Relaxed surfaces of Sc2SN (P63/mmc)

Miller indices refer to the conventional cell with roughly a = 3.3 Å, c = 11.6 Å. A slab's termination, or an adsorbate's site, needn't be the most stable one. Unless it was free, the lattice is the bulk crystal's, which may come from another functional.

A (10-10) slab (8 N, 8 S and 16 Sc atoms), relaxed in r2SCAN:
32
Lattice="3.361 0 0 0 11.7355 0 0 0 27.5131" pbc="T T F"
S 1.681 8.802 7.385
Sc 0 7.193 8.585
Sc 0 10.411 8.585
N 1.681 6.047 9.493
N 1.681 11.556 9.493
Sc 0 1.024 10.405
Sc 0 4.843 10.405
S 0 8.802 10.48
S 1.681 2.934 10.981
Sc 1.681 7.106 11.469
Sc 1.681 10.497 11.469
N 0 5.886 12.309
N 0 11.717 12.309
Sc 1.681 1.17 13.225
Sc 1.681 4.698 13.225
S 1.681 8.802 13.434
S 0 2.934 14.079
Sc 0 7.038 14.288
Sc 0 10.565 14.288
N 1.681 0.018 15.204
N 1.681 5.849 15.204
Sc 0 1.238 16.044
Sc 0 4.63 16.044
S 0 8.802 16.532
S 1.681 2.934 17.033
Sc 1.681 6.892 17.108
Sc 1.681 10.711 17.108
N 0 0.179 18.02
N 0 5.688 18.02
Sc 1.681 1.325 18.928
Sc 1.681 4.543 18.928
S 0 2.934 20.128

A (10-12) slab (8 N, 8 S and 16 Sc atoms), relaxed in r2SCAN:
32
Lattice="3.361 0 0 0 13.1 0 0 0 25.5159" pbc="T T F"
Sc 0 8.544 7.662
S 0 6.111 8.178
Sc 1.681 4.111 8.706
N 1.681 9.044 8.83
N 0 2.762 9.012
S 0 12.416 9.144
Sc 1.681 1.164 9.298
Sc 1.681 7.227 10.071
Sc 0 9.862 10.21
S 1.681 4.864 11.075
Sc 0 2.865 11.231
N 0 7.917 11.428
N 1.681 1.378 11.477
Sc 0 12.981 11.73
S 1.681 10.983 11.809
Sc 0 6.012 12.719
Sc 1.681 8.547 12.797
S 0 3.576 13.707
Sc 1.681 1.578 13.786
N 0 0.081 14.039
N 1.681 6.642 14.088
Sc 1.681 11.694 14.285
S 0 9.695 14.441
Sc 1.681 4.697 15.306
Sc 0 7.332 15.445
Sc 0 0.295 16.218
S 1.681 2.143 16.372
N 1.681 11.797 16.504
N 0 5.514 16.686
Sc 0 10.448 16.81
S 1.681 8.448 17.338
Sc 1.681 6.015 17.854

A (10-11) slab (8 N, 8 S and 16 Sc atoms), relaxed in r2SCAN with the first 13 atoms held:
32
Lattice="3.361 0 0 1.6805 12.0911 0 0 0 27.1925" pbc="T T F"
N 3.361 9.989 11.503
S 1.681 6.908 11.738
Sc 3.361 4.979 12.259
Sc 1.681 10.908 12.73
N 1.681 3.593 12.915
Sc 3.361 8.37 13.1
Sc 3.361 2.207 13.571
S 1.681 0.278 14.092
N 1.681 9.288 14.328
S 3.361 6.207 14.563
Sc 1.681 4.278 15.084
Sc 3.361 10.207 15.555
N 3.361 2.892 15.74
Sc 3.361 9.791 7.686
S 3.361 7.514 8.664
N 1.681 10.581 8.702
Sc 1.681 5.673 9.569
Sc 3.361 11.489 9.988
N 3.361 4.377 10.145
Sc 1.681 8.996 10.288
Sc 1.681 2.995 10.821
S 3.361 1.038 11.053
Sc 1.681 7.635 16.048
Sc 1.681 1.504 16.318
S 1.681 11.673 16.876
N 3.361 8.748 17.133
S 1.681 5.393 17.54
Sc 3.361 3.552 17.819
Sc 1.681 9.623 18.319
N 1.681 2.05 18.444
Sc 3.361 0.744 19.066
S 3.361 10.955 19.838

A (20-21) slab (16 N, 16 S and 32 Sc atoms), relaxed in r2SCAN with the first 28 atoms held:
64
Lattice="3.361 0 0 1.6805 23.6508 0 0 0 28.4058" pbc="T T F"
Sc 1.681 21.517 11.783
S 1.681 7.899 12.049
N 3.361 16.753 12.17
S 3.361 1.956 12.29
Sc 1.681 11.988 12.556
Sc 3.361 6.046 12.797
N 3.361 22.576 12.892
Sc 1.681 15.456 12.986
Sc 3.361 9.513 13.227
S 1.681 19.545 13.494
N 1.681 4.748 13.614
S 3.361 13.603 13.734
Sc 1.681 23.635 14.001
Sc 3.361 17.692 14.241
N 1.681 10.572 14.336
Sc 3.361 3.451 14.431
Sc 3.361 21.159 14.671
S 3.361 7.541 14.938
N 1.681 16.395 15.058
S 1.681 1.598 15.179
Sc 3.361 11.63 15.445
Sc 1.681 5.688 15.686
N 1.681 22.218 15.78
Sc 3.361 15.097 15.875
Sc 1.681 9.155 16.116
S 3.361 19.187 16.382
N 3.361 4.39 16.503
S 1.681 13.244 16.623
S 1.681 20.314 7.624
Sc 3.361 10.266 7.705
N 1.681 11.174 8.618
Sc 3.361 18.541 8.599
S 3.361 8.112 8.935
Sc 3.361 21.796 8.999
N 1.681 17.278 9.368
Sc 3.361 12.227 9.79
N 1.681 22.84 10.049
Sc 1.681 6.385 10.056
Sc 3.361 15.968 10.151
Sc 1.681 9.79 10.375
S 1.681 14.021 10.599
S 3.361 19.919 10.652
N 3.361 5.161 10.785
Sc 1.681 0.248 11.172
Sc 1.681 18.08 11.441
N 3.361 10.904 11.493
Sc 1.681 3.867 11.635
Sc 3.361 23.303 16.804
Sc 1.681 17.248 17.057
Sc 1.681 3.084 17.237
N 3.361 10.373 17.155
Sc 1.681 20.912 17.495
N 3.361 15.937 17.891
S 3.361 1.242 17.995
S 1.681 7.087 17.972
Sc 1.681 11.343 18.248
Sc 3.361 5.304 18.481
N 3.361 21.986 18.59
Sc 1.681 14.659 18.655
N 1.681 3.87 19.281
S 3.361 12.859 19.61
Sc 1.681 23.03 19.638
Sc 3.361 2.648 20.045
S 1.681 0.865 21.019
